Relaxed surfaces of CoPd2 (Immm)

Miller indices refer to the conventional cell with roughly a = 2.7 Å, b = 3.8 Å, c = 8.2 Å. A slab's termination, or an adsorbate's site, needn't be the most stable one. Unless it was free, the lattice is the bulk crystal's, which may come from another functional.

A (110) slab (5 Co and 10 Pd atoms, net moment 13.7 μB), relaxed in r2SCAN:
15
Lattice="4.6243 0 0 -2.3121 4.1048 0 0 0 23.0478" pbc="T T F"
Pd 2.302 1.34 7.118
Pd -0.01 2.765 7.118
Co 4.561 0 7.257
Co 3.034 0 9.293
Pd 0.735 1.334 9.341
Pd 3.047 2.77 9.341
Co 1.471 0 11.524
Pd 3.784 1.314 11.524
Pd 1.471 2.79 11.524
Pd 2.208 1.334 13.707
Pd -0.104 2.77 13.707
Co 4.534 0 13.755
Co 3.006 0 15.791
Pd 0.641 1.34 15.93
Pd 2.953 2.765 15.93

A (001) slab (4 Co and 8 Pd atoms, net moment 11.1 μB), relaxed in r2SCAN:
12
Lattice="2.6999 0 0 0 3.7542 0 0 0 29.2413" pbc="T T F"
Pd 0 0 7.138
Co 1.35 1.877 8.467
Pd 0 0 9.773
Pd 1.35 1.877 11.253
Co 0 0 12.562
Pd 1.35 1.877 13.898
Pd 0 0 15.343
Co 1.35 1.877 16.679
Pd 0 0 17.989
Pd 1.35 1.877 19.468
Co 0 0 20.774
Pd 1.35 1.877 22.103

A (015) slab (7 Co and 14 Pd atoms, net moment 19.4 μB), relaxed in r2SCAN with the first 7 atoms held:
21
Lattice="2.6999 0 0 1.35 10.2439 0 0 0 24.2269" pbc="T T F"
Co 1.35 3.515 10.609
Pd 2.7 1.265 11.07
Pd 2.7 9.204 11.653
Co 1.35 6.954 12.113
Pd 2.7 4.704 12.574
Pd 1.35 2.4 13.157
Co 2.7 0.15 13.618
Pd 1.308 9.155 7.178
Co 2.657 6.932 7.733
Pd 1.328 4.718 7.996
Pd 2.68 2.365 8.61
Co 1.328 0.098 9.115
Pd 1.341 8.097 9.602
Pd 2.689 5.745 10.146
Pd 2.711 8.164 14.08
Pd 1.359 5.812 14.625
Co 2.722 3.567 15.112
Pd 1.369 1.3 15.616
Pd 1.372 9.191 16.231
Co 2.743 6.977 16.494
Pd 1.392 4.753 17.049
